Relaxed structures: amorphous SiO2/HfO2 with an oxide layer of 50% Al and 50% Ti

Each slab has the added oxide between SiO2 below and HfO2 above. Learned potentials melted, quenched and relaxed it. DFT then relaxed only its middle, for up to 12 steps.

A slab (Al4Hf24O110Si24Ti4), relaxed in r2SCAN:
166
Lattice="10.5 0 0 0 10.5 0 0 0 29" pbc="T T F"
O 8.751 1.072 5.37
O 0.899 1.515 5.486
O 9.747 3.645 5.577
O 7.981 8.925 5.647
O 6.188 0.344 5.847
O 3.649 1.097 5.901
O 9.071 6.394 5.853
Si 9.928 2.061 5.957
Si 7.746 10.481 6.087
O 7.373 4.471 6.226
Si 8.949 4.845 6.359
Si 2.13 1.106 6.485
Si 8.864 7.868 6.529
O 10.311 8.581 6.608
Si 5.07 1.144 6.7
O 5.533 2.681 6.866
O 1.906 10.106 7.061
Si 6.373 3.944 7.376
O 9.815 1.931 7.586
O 2.064 2.247 7.618
O 8.029 0.079 7.692
O 5.334 5.141 7.717
Si 0.784 9.171 7.745
O 9.45 4.824 7.916
O 8.181 7.773 8.013
O 4.922 0.519 8.2
O 1.421 7.861 8.43
Si 9.256 0.728 8.525
O 7.304 3.575 8.67
O 10.433 10.126 8.757
O 3.167 4.187 8.867
Si 4.35 5.271 8.986
Si 2.384 2.801 9.081
O 3.718 6.763 9.065
Si 8.549 4.454 9.212
Si 2.707 7.978 9.457
Si 7.948 7.399 9.597
O 3.476 9.423 9.562
Si 4.234 0.375 9.655
O 3.242 1.644 9.844
O 7.977 5.816 9.786
O 1.066 2.966 9.95
O 8.761 1.114 9.976
O 6.431 7.618 10.228
O 5.201 5.214 10.345
O 9.246 3.802 10.473
O 9.045 8.034 10.598
O 5.282 0.521 10.908
O 2.021 7.805 10.912
Si 0.092 3.297 11.18
Si 5.588 6.577 11.16
Si 8.904 0.994 11.586
O 4.392 7.434 11.782
O 10.148 1.97 12.016
O 7.497 1.533 12.128
O 0.748 4.455 12.072
O 9.111 10.014 12.143
Si 5.9 1.382 12.16
O 5.394 2.924 12.161
Si 8.98 8.395 12.218
Si 2.867 7.686 12.276
O 3.333 4.411 12.381
O 5.924 5.629 12.56
O 7.62 7.681 12.742
Si 4.869 4.261 12.86
Si 1.935 4.935 13.064
O 2.19 6.523 13.134
O 10.182 7.893 13.228
O 2.965 8.965 13.242
O 5.551 0.67 13.564
Al 7.022 6.464 13.813
O 8.016 5.12 14.323
O 4.864 4.292 14.445
O 1.558 4.48 14.524
O 8.683 9.32 14.729
O 1.033 10.157 14.937
Ti 2.677 9.305 14.984
Si 5.251 0.539 15.148
Ti 10.264 8.24 15.056
O 3.65 0.335 15.266
O 6.303 6.954 15.313
O 1.545 7.833 15.736
O 6.161 9.877 15.85
O 5.633 1.917 15.935
Al 0.693 0.941 16.031
Al 5.187 3.653 15.958
O 9.491 6.794 15.958
O 9.442 1.196 16.144
Al 0.949 4.179 16.078
Ti 8.226 5.028 16.062
Ti 8.316 10.07 16.24
O 1.542 2.499 16.322
O 3.822 8.518 16.378
O 9.697 4.009 16.468
O 6.754 3.977 16.698
Hf 5.7 7.933 16.862
O 9.91 9.203 16.93
O 1.624 5.295 17.308
O 4.189 3.6 17.434
Hf 2.488 7.301 17.503
O 7.605 8.675 17.513
O 7.732 6.072 17.716
O 4.382 6.453 17.686
O 0.932 0.658 17.802
O 7.595 0.77 17.812
Hf 9.251 7.438 17.958
O 4.199 1.132 18.057
Hf 9.496 2.052 18.063
Hf 6.054 2.215 18.134
Hf 2.458 2.289 18.238
O 0.679 7.418 18.508
O 0.444 3.219 18.745
O 8.033 3.095 18.789
O 2.557 8.998 18.797
O 5.639 8.955 18.918
Hf 4.264 5.023 19.19
Hf 0.934 5.109 19.286
Hf 0.612 9.768 19.29
Hf 7.472 9.893 19.306
Hf 7.493 4.928 19.378
Hf 4.1 10.155 19.366
O 5.772 3.667 19.48
O 2.662 3.762 19.543
O 9.243 8.819 19.533
O 9.556 0.819 19.696
O 9.441 5.846 19.661
O 2.598 6.259 19.743
O 2.367 0.88 19.839
O 6.017 0.882 19.82
O 5.951 6.153 19.852
O 0.721 4.966 21.44
O 4.213 4.959 21.437
O 7.714 4.96 21.435
O 0.714 10.216 21.435
O 4.215 10.211 21.433
O 7.719 10.209 21.433
O 0.716 2.244 21.626
O 4.216 2.236 21.63
O 7.718 2.236 21.629
O 0.718 7.492 21.629
O 4.216 7.485 21.631
O 7.718 7.486 21.63
Hf 2.464 1.125 21.915
Hf 5.966 1.123 21.917
Hf 9.468 1.124 21.919
Hf 2.466 6.373 21.924
Hf 5.966 6.372 21.92
Hf 9.468 6.375 21.919
Hf 0.717 3.709 23.021
Hf 4.215 3.708 23.02
Hf 7.717 3.707 23.018
Hf 0.717 8.962 23.019
Hf 4.217 8.959 23.017
Hf 7.718 8.959 23.018
O 2.465 2.56 23.444
O 5.967 2.56 23.443
O 9.468 2.56 23.446
O 2.467 5.003 23.4
O 5.965 5.001 23.393
O 9.464 5.002 23.39
O 2.467 7.813 23.447
O 5.967 7.811 23.444
O 9.468 7.811 23.446
O 2.465 10.254 23.388
O 5.966 10.252 23.39
O 9.465 10.252 23.393

A slab (Al4Hf24O110Si24Ti4), relaxed in r2SCAN:
166
Lattice="10.5 0 0 0 10.5 0 0 0 29" pbc="T T F"
O 8.5 3.417 5.027
O 6.526 1.433 5.546
Si 7.221 2.867 5.947
O 3.839 0.305 6.115
O 5.876 3.805 6.16
Si 9.366 3.855 6.417
Si 5.399 0.698 6.512
O 0.466 3.497 6.637
O 9.153 5.465 6.569
O 6.089 9.77 6.78
O 1.533 9.385 6.967
Si 2.679 0.043 7.263
O 8.234 2.994 7.299
O 3.312 3.668 7.26
O 7.688 7.738 7.357
O 1.906 1.447 7.495
Si 4.943 3.433 7.471
Si 1.785 3.06 7.562
O 5.182 1.82 7.702
Si 8.811 6.591 7.69
O 10.291 7.312 7.882
Si 6.584 8.789 7.947
Si 1.046 8.331 8.146
O 2.461 7.602 8.589
O 5.242 8.067 8.57
O 3.459 9.999 8.609
O 5.672 4.279 8.65
O 8.081 5.749 8.888
O 7.314 9.8 8.996
O 1.367 3.552 9.058
Si 3.756 8.474 9.141
O 0.505 9.265 9.36
Si 7.06 4.564 9.54
O 7.808 3.139 9.796
O 9.674 1.134 10.128
Si 10.26 10.141 10.478
Si 1.063 4.041 10.559
Si 7.462 9.545 10.588
Si 8.95 2.492 10.736
O 3.921 8.363 10.747
O 10.052 3.65 10.912
O 6.601 4.997 11.047
O 1.195 5.623 10.985
O 6.589 8.26 10.995
O 8.998 9.242 10.958
O 6.898 0.33 11.353
O 2.078 3.234 11.52
O 0.829 10.234 11.674
Si 5.174 8.127 11.757
O 8.355 2.232 12.225
O 5.217 6.653 12.4
Si 1.311 6.18 12.53
O 1.551 7.783 12.542
Si 6.344 5.463 12.582
Si 7.365 1.038 12.739
Si 1.218 9.321 12.943
O 5.078 9.127 13.011
Si 2.404 3.546 13.068
O 2.594 5.242 13.15
O 7.709 5.775 13.364
O 6.032 1.551 13.463
O 3.636 2.643 13.479
O 0.054 5.891 13.451
O 8.14 0.079 13.735
O 5.447 4.657 13.706
O 2.501 10.021 13.665
O 1.104 3.2 13.974
O 0.13 9.635 14.135
Al 9.132 5.468 14.29
Ti 4.595 1.423 14.527
Si 4.926 8.737 14.588
Ti 4.248 5.629 14.708
O 3.897 7.477 14.795
Al 9.184 0.036 15.079
Ti 1.595 0.193 15.138
O 9.321 3.912 15.117
O 6.333 8.111 15.183
O 10.426 1.379 15.345
Si 0.135 3.02 15.26
O 4.696 10.151 15.339
O 2.765 1.517 15.608
O 3.256 4.498 15.617
O 8.942 6.578 15.777
O 5.285 2.33 15.936
O 9.164 9.151 16.241
Al 2.802 3.035 16.388
O 5.318 5.689 16.424
O 8.041 0.787 16.473
O 1.526 9.647 16.494
O 1.046 3.451 16.599
Hf 6.86 6.925 16.594
Si 9.633 7.694 16.778
Al 6.63 1.759 16.851
O 0.418 7.676 17.758
O 8.486 7.662 17.984
O 6.197 8.314 18.029
O 6.19 0.493 18.093
O 3.336 3.005 18.063
O 6.753 3.054 18.118
Hf 8.097 9.896 18.074
O 3.1 0.348 18.3
Hf 4.774 4.627 18.33
O 2.857 5.416 18.334
O 9.772 5.405 18.312
O 6.82 5.568 18.338
O 3.133 8.303 18.449
Hf 1.45 9.602 18.488
O 10.005 10.359 18.493
O 9.813 2.993 18.584
Hf 1.014 4.365 18.589
Hf 4.679 9.664 18.712
Ti 8.297 4.402 18.938
Hf 9.92 7.077 19.725
O 8.09 0.681 19.757
Hf 9.983 1.498 19.848
Hf 3.058 1.808 19.762
Hf 6.414 1.856 19.841
O 4.799 6.015 19.786
Hf 2.87 6.878 19.795
Hf 6.629 7.118 19.837
O 1.333 0.662 19.97
O 1.068 5.865 20.024
O 4.822 3.295 20.122
O 4.757 0.672 20.17
O 1.412 3.193 20.174
O 8.301 5.832 20.248
O 1.157 8.384 20.205
O 8.222 8.476 20.24
O 8.06 3.214 20.343
O 4.963 8.495 20.312
O 3.005 2.048 21.913
O 6.502 2.052 21.916
O 10.008 2.055 21.912
O 3.007 7.3 21.904
O 6.506 7.303 21.909
O 10.006 7.305 21.913
O 3.006 4.574 22.1
O 6.508 4.578 22.103
O 10.005 4.582 22.11
O 3.008 9.826 22.107
O 6.508 9.831 22.102
O 10.008 9.832 22.099
Hf 1.253 3.463 22.395
Hf 4.756 3.459 22.394
Hf 8.257 3.466 22.397
Hf 1.257 8.714 22.391
Hf 4.758 8.713 22.391
Hf 8.258 8.714 22.391
Hf 3.007 0.797 23.497
Hf 6.508 0.796 23.497
Hf 10.008 0.798 23.493
Hf 3.007 6.047 23.488
Hf 6.507 6.05 23.492
Hf 10.007 6.052 23.497
O 1.253 2.09 23.869
O 4.752 2.092 23.873
O 8.259 2.09 23.867
O 1.259 4.901 23.921
O 4.757 4.901 23.915
O 8.255 4.902 23.926
O 1.259 7.342 23.863
O 4.756 7.342 23.862
O 8.256 7.344 23.865
O 1.255 10.148 23.92
O 4.76 10.15 23.918
O 8.258 10.149 23.919

A slab (Al4Hf24O110Si24Ti4), relaxed in r2SCAN:
166
Lattice="10.5 0 0 0 10.5 0 0 0 28" pbc="T T F"
O 8.848 3.365 5.039
O 1.021 2.878 5.059
O 9.662 0.844 5.189
O 3.728 3.622 5.224
O 1.872 5.429 5.246
O 8.934 8.699 5.186
O 8.555 5.945 5.269
O 5.6 1.878 5.527
O 6.349 4.383 5.521
Si 10.038 2.383 5.579
Si 2.183 3.877 5.654
Si 7.954 4.515 5.785
O 3.03 7.819 5.873
Si 8.817 10.15 5.921
Si 5.149 3.364 5.973
Si 9.135 7.288 5.988
O 4.617 9.996 6.041
O 7.244 10.468 6.038
Si 1.817 6.752 6.201
O 0.26 7.228 6.165
Si 5.798 0.552 6.418
Si 4.233 8.568 6.708
O 5.679 7.827 6.903
O 10.024 2.492 7.207
O 2.139 3.711 7.275
O 8.223 7.359 7.347
O 8.171 4.303 7.4
O 9.385 9.998 7.422
O 4.959 3.397 7.6
O 2.187 6.271 7.712
O 5.723 0.973 8
Si 9.48 3.697 8.149
Si 6.803 7.678 8.072
O 3.749 8.803 8.222
O 1.15 9.013 8.22
O 0.044 4.913 8.251
Si 1.66 4.864 8.308
Si 10.202 9.527 8.704
Si 5.339 2.349 8.795
O 6.448 6.337 8.901
O 6.764 9.002 8.96
Si 2.473 8.773 9.151
O 6.663 2.823 9.608
O 9.389 3.191 9.66
O 9.137 8.723 9.727
O 0.172 0.194 9.777
O 2.33 4.855 9.8
O 4.17 2.292 9.967
O 2.278 7.462 10.044
O 2.849 9.956 10.166
Si 7.607 8.924 10.355
Si 6.177 6.25 10.482
Si 2.921 6.122 10.67
O 4.564 6.195 10.684
Si 6.874 3.337 11.135
O 6.845 4.952 11.141
O 6.986 7.545 11.095
Si 9.69 3.139 11.247
O 7 10.036 11.35
Si 0.27 0.366 11.391
O 0.189 1.953 11.638
Si 4.256 2.21 11.617
Si 3.061 9.987 11.758
O 8.217 2.829 11.862
O 4.216 0.621 12.016
O 5.701 2.755 12.048
O 10.226 4.468 11.972
O 9.613 9.992 12.084
O 2.515 6.165 12.22
O 1.597 10.416 12.258
O 3.8 8.75 12.483
O 3.213 2.995 12.584
Hf 5.86 9.362 12.907
Ti 3.693 6.735 13.515
O 5.53 7.286 13.473
Ti 9.807 4.807 13.733
O 7.692 8.6 13.655
O 8.348 5.785 13.753
Ti 9.318 9.476 13.794
Si 3.588 3.491 14.142
O 4.031 5.057 14.079
Al 7.14 6.966 14.17
O 0.077 8.306 14.347
O 5.764 0.026 14.391
O 0.788 5.506 14.602
O 9.293 0.482 14.702
O 4.782 2.636 14.73
O 9.745 3.374 14.897
O 2.243 3.364 15.114
O 2.886 7.358 15.052
Al 5.626 1.352 15.517
Al 8.95 1.923 15.569
O 6.938 7.061 15.841
Hf 0.733 7.233 15.824
Ti 1.035 4.252 16.149
O 7.264 1.829 16.226
O 10.115 5.585 16.706
O 4.491 1.035 16.873
O 2.228 5.521 16.89
Hf 3.754 6.993 16.948
O 4.983 5.494 17.001
O 9.788 8.181 17.02
O 9.714 1.932 17.157
O 1.841 8.385 17.207
O 4.361 8.892 17.306
Hf 7.817 7.508 17.46
Hf 2.762 10.295 17.546
O 7.228 9.363 17.625
O 2.26 1.734 17.894
O 7.706 5.413 18.072
Hf 7.727 1.83 18.322
O 0.883 3.929 18.349
O 6.12 3.233 18.563
Hf 9.669 5.226 18.649
Hf 4.472 2.034 18.655
Hf 5.765 5.292 18.738
O 1.042 10.28 18.74
Hf 0.34 1.754 18.766
Al 2.273 5.221 18.801
Hf 0.265 8.376 18.771
Hf 5.665 9.293 18.777
O 6.212 7.325 18.873
O 6.187 0.757 18.977
O 0.96 6.511 18.967
O 3.557 6.574 18.998
O 3.775 0.036 19.247
O 9.001 0.504 19.218
O 8.933 3.356 19.231
O 3.541 3.848 19.213
O 9.053 7.209 19.256
O 10.186 1.859 20.837
O 10.186 5.354 20.841
O 10.186 8.859 20.839
O 4.939 1.862 20.856
O 4.936 5.36 20.856
O 4.939 8.856 20.855
O 2.41 1.858 21.044
O 7.657 1.855 21.04
O 2.412 5.354 21.046
O 7.657 5.356 21.034
O 2.413 8.859 21.045
O 7.658 8.855 21.031
Hf 3.527 0.109 21.338
Hf 8.775 0.105 21.318
Hf 3.528 3.606 21.342
Hf 8.775 3.606 21.319
Hf 3.529 7.107 21.339
Hf 8.777 7.106 21.318
Hf 0.934 1.855 22.427
Hf 6.193 1.854 22.438
Hf 0.938 5.353 22.429
Hf 6.194 5.355 22.435
Hf 0.938 8.857 22.426
Hf 6.195 8.853 22.433
O 4.898 0.109 22.81
O 10.142 0.111 22.792
O 4.899 3.61 22.815
O 10.143 3.605 22.794
O 4.898 7.107 22.815
O 7.342 7.106 22.849
O 10.145 7.107 22.793
O 2.083 0.106 22.859
O 7.341 0.1 22.852
O 2.086 3.603 22.863
O 7.342 3.607 22.852
O 2.084 7.106 22.855

A slab (Al4Hf24O110Si24Ti4), relaxed in r2SCAN:
166
Lattice="10.5 0 0 0 10.5 0 0 0 29" pbc="T T F"
O 0.058 4.29 5.29
O 0.013 8.662 5.282
O 9.067 2.102 5.398
O 8.322 10.027 5.361
O 1.52 6.485 5.532
O 8.272 7.332 5.556
O 2.578 8.879 5.621
O 6.614 1.457 5.679
O 2.605 4.09 5.655
O 8.034 4.657 5.752
Si 9.034 8.709 5.931
Si 8.101 0.973 6.034
Si 9.26 3.594 5.959
Si 1.323 4.971 6.029
Si 1.286 8.006 6.01
O 4.821 10.1 6.045
O 4.25 2.17 6.139
O 4.728 7.453 6.176
Si 5.319 1.043 6.535
O 4.949 4.838 6.477
Si 3.943 8.838 6.472
Si 3.852 3.66 6.567
Si 8.076 6.075 6.559
Si 5.199 6.271 7.182
O 6.773 6.34 7.443
O 9.481 3.463 7.576
O 9.29 6.03 7.641
O 1.049 8.034 7.623
O 9.126 8.83 7.556
O 8.233 0.871 7.657
O 1.112 4.947 7.658
O 5.707 0.946 8.125
O 3.523 3.583 8.127
O 3.565 8.89 8.051
Si 10.117 4.784 8.28
O 4.507 6.543 8.629
Si 10.39 8.672 8.558
Si 7.152 0.854 8.876
O 1.491 1.993 8.904
O 0.1 10.259 8.905
Si 4.396 8.041 9.165
O 5.95 8.492 9.209
Si 2.678 3.053 9.362
Si 0.713 0.899 9.803
O 7.08 2.195 9.833
O 10.039 4.464 9.846
O 7.631 10.155 9.843
O 0.013 7.871 9.946
O 2.228 4.346 10.234
O 3.555 2.173 10.4
Si 7.069 8.728 10.359
O 10.092 1.76 10.731
O 8.178 7.623 10.66
O 3.854 8.135 10.695
O 1.819 0.234 10.77
Si 9.906 3.429 11.094
O 4.475 0.088 11.332
Si 3.125 0.974 11.38
Si 7.136 2.521 11.44
Si 9.65 7.971 11.355
O 8.412 3.543 11.653
Si 4.7 9.066 11.74
Si 2.063 4.463 11.849
O 6.261 8.789 11.771
O 9.579 9.509 11.852
O 5.864 3.284 12.129
O 0.576 3.836 12.145
O 7.453 1.146 12.183
Al 9.101 0.581 12.321
O 3.255 3.632 12.549
O 2.12 5.945 12.488
O 10.153 6.965 12.491
O 4.732 5.742 12.666
O 2.728 1.077 12.948
Si 4.752 4.149 12.941
O 4.06 8.8 13.221
Ti 3.494 6.939 13.499
O 9.722 1.448 13.614
Ti 0.685 6.384 14.03
Ti 3.588 0.054 14.159
O 5.127 0.876 14.32
O 1.95 7.621 14.314
O 4.845 3.837 14.571
Al 8.925 2.1 14.973
O 1.855 4.946 15.112
O 4.294 6.516 15.088
Ti 6.084 2.239 15.161
O 7.542 3.311 15.21
O 9.977 6.594 15.269
O 7.6 0.892 15.443
O 2.749 0.01 15.687
Al 3.584 4.855 15.709
O 7.227 7.168 15.85
O 10.197 2.766 15.922
Al 8.719 6.577 16.462
O 3.216 3.338 16.639
Hf 5.532 7.219 16.665
Hf 1.09 3.665 16.816
O 5.739 2.085 16.955
O 5.935 9.274 17.134
O 8.658 4.987 17.227
O 5.826 5.211 17.266
O 3.487 5.858 17.305
Hf 7.35 0.281 17.354
O 0.899 8.608 17.43
O 0.78 5.552 17.624
Hf 2.164 10.194 17.569
O 1.495 1.675 17.709
Hf 7.205 3.73 17.696
O 3.453 8.589 17.846
O 8.264 2.031 17.933
O 9.196 10.237 17.897
Hf 2.032 7.032 18.107
O 8.999 7.281 18.105
Hf 3.966 2.432 18.238
O 3.777 0.513 18.668
O 10.449 3.497 18.658
Hf 10.129 1.553 18.817
O 5.544 7.231 18.783
Hf 4.607 5.388 19.037
Hf 9.995 8.748 19.03
O 5.53 3.46 19.114
Hf 9.714 5.425 19.055
Hf 5.085 9.206 19.085
O 6.597 0.079 19.308
O 3.015 3.763 19.442
O 0.981 10.243 19.417
O 7.927 4.218 19.575
O 0.619 7.178 19.665
O 3.063 6.525 19.825
O 8.912 1.247 20.468
O 0.875 1.854 20.665
O 3.808 9.423 20.695
O 0.523 4.988 20.794
O 8.829 6.148 20.863
O 9.001 8.978 20.919
O 5.412 5.362 20.979
O 6.316 8.736 21.06
Hf 1.919 3.531 21.225
Hf 6.904 3.843 21.246
Hf 7.346 0.082 21.328
Hf 2.205 0.185 21.26
O 6.209 1.921 21.401
Hf 1.811 6.792 21.482
O 1.353 8.761 21.596
O 3.232 2.081 21.752
Hf 7.483 7.265 22.008
Hf 9.903 1.766 22.17
O 2.848 4.987 22.231
O 8.537 3.262 22.292
Hf 9.692 5.074 22.388
Hf 4.691 8.901 22.463
Hf 10.076 9.045 22.629
O 7.414 5.337 22.694
O 3.395 7.315 22.689
O 8.726 0.223 22.836
O 0.724 0.317 22.781
Hf 4.818 1.672 22.833
O 0.499 3.455 22.813
Hf 4.702 5.575 22.794
O 0.275 6.734 22.874
O 3.496 10.464 22.993
O 6.01 10.482 22.954
O 5.78 7.287 23.227
O 5.149 3.622 23.308
O 8.542 8.023 23.401

A slab (Al4Hf24O110Si24Ti4), relaxed in r2SCAN:
166
Lattice="10.5 0 0 0 10.5 0 0 0 29" pbc="T T F"
O 4.976 3.59 5.456
O 7.311 4.863 5.508
O 5.118 6.359 5.517
O 6.064 8.851 5.569
O 5.819 0.955 5.657
O 8.28 0.032 5.789
O 0.345 1.408 5.835
O 8.697 2.614 5.762
O 3.318 1.573 5.935
Si 5.746 4.946 5.973
Si 4.845 2.131 6.208
Si 5.002 7.804 6.246
O 3.46 8.271 6.172
Si 6.719 10.214 6.193
Si 9.296 1.217 6.338
Si 8.514 4.124 6.32
O 9.864 5.05 6.266
Si 1.825 1.175 6.512
O 1.703 10.051 6.518
O 1.164 7.209 6.723
Si 2.095 8.552 6.998
Si 0.31 5.913 7.297
O 5.679 4.941 7.605
O 5.481 2.404 7.718
O 1.847 2.175 7.801
O 7.958 3.794 7.817
O 5.318 7.782 7.846
O 6.62 9.999 7.83
O 9.252 0.925 7.968
O 1.253 4.799 8.03
Si 6.4 3.652 8.289
O 9.771 6.56 8.323
O 2.117 8.838 8.597
Si 1.799 3.466 8.779
Si 5.643 9.071 8.78
O 8.858 8.914 8.997
O 4.357 10.012 9.097
Si 9.129 0.028 9.304
Si 9.408 7.48 9.548
O 3.183 3.783 9.583
Si 2.844 9.791 9.707
O 0.752 2.922 9.9
O 6.502 3.568 9.861
O 2.436 0.831 10.011
O 10.493 0.318 10.164
O 7.966 0.617 10.259
O 0.318 7.564 10.301
O 6.073 8.649 10.301
O 8.276 6.678 10.368
Si 1.062 1.478 10.607
Si 3.603 4.284 11.051
O 3.781 5.915 11.138
O 2.369 9.031 11.086
Si 6.423 3.537 11.456
Si 1.061 8.188 11.564
O 4.819 3.479 11.725
Si 7.812 0.799 11.868
Si 7.883 6.299 11.882
O 7.085 4.895 12.015
Si 6.085 8.744 11.954
O 7.151 2.263 12.116
O 1.258 1.871 12.161
O 2.399 4.378 12.246
O 10.326 8.882 12.356
O 6.838 10.123 12.371
Si 2.866 5.993 12.525
O 1.606 6.979 12.494
O 6.963 7.473 12.471
O 9.246 0.722 12.636
O 9.251 6.199 12.745
O 4.73 8.658 12.819
Si 10.182 10.111 13.398
Ti 1.597 2.938 13.649
O 3.709 6.201 13.834
O 1.214 10.31 13.864
O 0.578 4.542 14.329
Al 4.301 7.779 14.264
O 3.172 2.776 14.416
Ti 9.815 6.111 14.442
O 9.298 9.82 14.76
O 0.594 2.124 14.965
O 8.661 2.159 15.123
O 5.684 1.406 15.16
O 8.715 4.77 15.215
O 8.314 7.189 15.241
O 0.332 7.442 15.277
Al 2.016 9.924 15.329
O 3.083 8.456 15.446
O 5.522 7.411 15.505
Al 4.08 1.942 15.637
O 6.212 4.086 15.604
Ti 10.124 3.603 15.685
Ti 6.938 2.461 15.778
Hf 6.929 5.876 16.025
Al 9.292 8.446 16.008
O 3.15 0.514 16.09
Hf 9.475 0.766 16.365
O 0.662 9.768 16.546
O 0.138 4.914 17
O 8.393 9.703 17.132
Hf 4.427 7.685 17.245
Hf 1.274 7.76 17.162
O 10.309 2.37 17.313
O 2.84 6.396 17.328
O 7.709 1.812 17.384
O 4.308 2.346 17.376
O 5.508 6.001 17.532
O 9.792 7.639 17.572
O 7.9 5.664 17.805
O 5.387 9.473 17.825
Hf 3.63 0.128 18.075
O 2.758 8.886 18.059
Hf 9.762 5.764 18.463
O 2.152 1.38 18.785
Hf 7.175 9.537 18.765
Hf 0.578 2.513 19.13
O 1.003 6.79 19.1
Hf 3.742 2.769 19.214
O 2.054 4 19.185
Hf 2.805 5.911 19.319
Hf 7.903 2.339 19.371
Hf 6.31 5.884 19.358
O 7.197 7.718 19.446
O 6.889 3.98 19.546
O 4.452 7.21 19.475
O 4.442 0.951 19.736
O 9.727 1.164 19.702
O 9.748 4.073 19.686
O 6.985 0.688 19.753
O 4.47 4.572 19.766
O 3.14 2.539 21.396
O 8.391 2.535 21.395
O 3.143 6.032 21.391
O 8.39 6.037 21.391
O 3.14 9.549 21.388
O 8.389 9.547 21.387
O 0.416 2.537 21.594
O 5.666 2.534 21.585
O 0.413 6.034 21.588
O 5.664 6.03 21.591
O 0.413 9.539 21.584
O 5.663 9.534 21.588
Hf 4.547 0.784 21.877
Hf 9.797 0.787 21.879
Hf 4.548 4.281 21.882
Hf 9.799 4.284 21.883
Hf 4.553 7.782 21.878
Hf 9.8 7.787 21.875
Hf 1.884 2.536 22.982
Hf 7.131 2.532 22.977
Hf 1.885 6.034 22.973
Hf 7.136 6.031 22.976
Hf 1.884 9.539 22.972
Hf 7.136 9.536 22.973
O 3.177 7.788 23.343
O 8.428 7.788 23.344
O 0.732 0.784 23.406
O 3.174 0.787 23.35
O 5.98 0.784 23.402
O 8.422 0.784 23.352
O 0.735 4.288 23.408
O 3.175 4.286 23.354
O 5.983 4.28 23.407
O 8.423 4.286 23.351
O 0.738 7.787 23.396
O 5.989 7.782 23.403
